Relaxed crystal structures

AgCrO4 (P-1), relaxed in HSE06:
{"group": "P-1", "cell": {"a": 5.558, "b": 5.831, "c": 7.096, "alpha": 81.32, "beta": 62.45, "gamma": 71.53}, "sites": [["Ag", "2i", -0.0027, 0.2227, 0.3254], ["Cr", "2i", 0.3808, 0.2013, 0.7754], ["O", "2i", 0.2555, 0.8741, 0.3565], ["O", "2i", 0.2536, 0.4165, 0.6447], ["O", "2i", 0.2831, 0.9737, 0.7836], ["O", "2i", 0.2778, 0.2869, 0.0147]]}
